Relaxed surfaces of Ru2B3 (P63/mmc)

Miller indices refer to the conventional cell with roughly a = 2.9 Å, c = 12.8 Å. A slab's termination, or an adsorbate's site, needn't be the most stable one. Unless it was free, the lattice is the bulk crystal's, which may come from another functional.

A (20-25) slab (120 B and 80 Ru atoms), relaxed in r2SCAN with the first 66 atoms held:
200
Lattice="5.8194 0 0 1.4549 28.4571 0 0 0 25.9567" pbc="T T F"
B 1.455 22.622 10.896
B 4.365 22.622 10.896
B 1.455 11.458 11.004
B 4.365 11.458 11.004
Ru 2.91 17.046 10.953
Ru 5.819 17.046 10.953
B 2.91 26.207 11.729
B 5.819 26.207 11.729
B 2.91 15.043 11.837
B 5.819 15.043 11.837
Ru 1.455 20.619 11.78
Ru 4.365 20.619 11.78
B 2.91 3.879 11.945
B 5.819 3.879 11.945
Ru 1.455 9.467 11.894
Ru 4.365 9.467 11.894
B 2.91 19 11.917
B 5.819 19 11.917
B 2.91 7.836 12.025
B 5.819 7.836 12.025
Ru 1.455 13.412 11.968
Ru 4.365 13.412 11.968
Ru 1.455 2.26 12.082
Ru 4.365 2.26 12.082
B 1.455 25.129 12.133
B 4.365 25.129 12.133
Ru 2.91 5.833 12.91
Ru 5.819 5.833 12.91
B 1.455 11.42 12.859
B 4.365 11.42 12.859
B 1.455 0.257 12.967
B 4.365 0.257 12.967
B 1.455 4.213 13.047
B 4.365 4.213 13.047
Ru 1.455 23.138 13.024
Ru 4.365 23.138 13.024
B 2.91 17.55 13.075
B 5.819 17.55 13.075
Ru 1.455 27.083 13.098
Ru 4.365 27.083 13.098
Ru 1.455 15.93 13.212
Ru 4.365 15.93 13.212
B 2.91 21.506 13.155
B 5.819 21.506 13.155
B 2.91 10.343 13.263
B 5.819 10.343 13.263
Ru 2.91 19.503 14.04
Ru 5.819 19.503 14.04
B 1.455 25.091 13.988
B 4.365 25.091 13.988
B 1.455 13.927 14.096
B 4.365 13.927 14.096
B 1.455 2.763 14.205
B 4.365 2.763 14.205
Ru 2.91 8.351 14.153
Ru 5.819 8.351 14.153
Ru 2.91 12.296 14.228
Ru 5.819 12.296 14.228
B 1.455 17.884 14.177
B 4.365 17.884 14.177
Ru 2.91 1.144 14.342
Ru 5.819 1.144 14.342
B 1.455 6.72 14.285
B 4.365 6.72 14.285
B 2.91 24.013 14.393
B 5.819 24.013 14.393
B 5.823 10.007 7.434
B 5.814 26.52 7.45
B 2.915 28.16 7.427
B 2.91 5.95 7.549
B 5.821 5.952 7.526
Ru 1.422 11.608 7.552
Ru 4.387 11.632 7.569
B 1.464 27.331 7.567
B 4.375 27.361 7.565
Ru 1.455 4.455 7.709
Ru 4.369 4.47 7.714
B 4.22 9.573 7.932
B 1.444 6.465 8.341
B 1.453 2.43 8.44
B 4.371 2.4 8.407
B 4.372 6.444 8.422
Ru 2.945 8.007 8.448
Ru 5.814 8.075 8.405
B 1.461 13.524 8.433
B 4.349 13.608 8.453
Ru 1.5 25.388 8.55
Ru 2.899 0.898 8.599
Ru 5.845 0.878 8.598
B 5.809 12.648 8.633
B 2.904 19.683 8.64
B 2.869 23.741 8.559
Ru 4.369 25.38 8.591
B 2.917 12.633 8.677
B 5.815 19.664 8.669
Ru 1.456 18.176 8.798
Ru 4.356 18.192 8.805
B 4.457 23.276 9.065
B 1.454 27.338 9.441
B 4.385 27.366 9.44
B 1.463 16.173 9.495
B 4.366 16.172 9.491
B 1.46 20.169 9.471
Ru 2.911 21.768 9.542
B 4.355 20.152 9.553
Ru 5.785 21.714 9.571
B 1.452 4.991 9.693
B 4.366 4.992 9.704
B 1.476 8.933 9.748
Ru 2.921 10.584 9.653
Ru 5.828 10.583 9.678
Ru 5.827 14.547 9.673
Ru 2.903 14.566 9.696
B 4.368 8.933 9.777
Ru 2.919 3.359 9.859
Ru 5.809 3.354 9.859
B 5.845 26.239 9.899
B 2.916 26.272 9.864
B 2.905 12.547 10.579
B 5.826 12.552 10.593
B 2.907 1.355 10.672
B 5.826 1.355 10.673
Ru 1.45 6.928 10.657
Ru 4.362 6.93 10.66
B 2.902 5.32 10.787
B 5.822 5.32 10.788
B 1.456 18.688 10.8
B 4.361 18.678 10.813
Ru 2.91 24.272 10.773
Ru 5.808 24.259 10.769
Ru 2.911 28.187 10.848
Ru 5.827 28.193 10.847
Ru 1.453 4.738 15.142
Ru 4.367 4.747 15.147
B 2.906 10.292 15.105
B 5.828 10.291 15.108
Ru 2.904 22.041 15.246
B 1.484 27.601 15.245
B 4.369 27.601 15.211
B 2.912 3.098 15.297
B 5.82 3.087 15.31
B 1.447 16.443 15.325
B 4.368 16.443 15.326
Ru 5.825 22.053 15.267
Ru 5.832 25.957 15.322
B 1.461 20.414 15.449
B 4.364 20.423 15.442
Ru 2.92 25.955 15.354
B 1.452 9.216 15.545
B 4.371 9.218 15.527
Ru 2.907 14.839 15.462
Ru 5.815 14.838 15.466
B 2.912 12.837 16.345
Ru 1.455 18.4 16.251
Ru 4.363 18.405 16.251
B 2.901 23.938 16.279
B 5.823 23.937 16.319
Ru 1.45 7.203 16.43
Ru 4.374 7.229 16.447
Ru 4.373 11.187 16.439
B 5.843 12.836 16.376
B 2.91 16.785 16.4
B 5.817 16.776 16.42
Ru 1.467 11.186 16.465
Ru 1.49 0.053 16.552
B 2.918 1.616 16.567
B 2.915 5.603 16.61
B 5.825 5.601 16.616
Ru 5.819 28.45 16.583
B 5.814 1.592 16.663
B 4.351 22.89 16.676
B 1.444 22.933 16.752
B 4.241 26.919 17.011
Ru 2.915 3.586 17.3
Ru 5.823 3.6 17.304
B 1.458 2.108 17.448
Ru 1.457 20.9 17.445
Ru 4.362 20.9 17.445
B 4.367 2.104 17.463
B 1.462 9.137 17.45
B 4.356 9.128 17.485
Ru 1.436 24.898 17.498
Ru 4.379 24.881 17.484
B 5.855 26.477 17.516
B 5.823 19.457 17.634
B 2.897 8.169 17.671
B 5.825 8.249 17.693
Ru 4.359 13.712 17.717
Ru 1.49 13.776 17.679
B 2.915 15.344 17.694
B 2.91 19.439 17.656
B 5.808 15.326 17.79
B 2.767 12.205 18.183
Ru 2.913 17.329 18.379
Ru 5.818 17.347 18.389
Ru 2.935 10.145 18.55
Ru 5.784 10.167 18.567
B 4.363 15.849 18.594
B 1.455 15.851 18.569
B 4.369 11.771 18.683
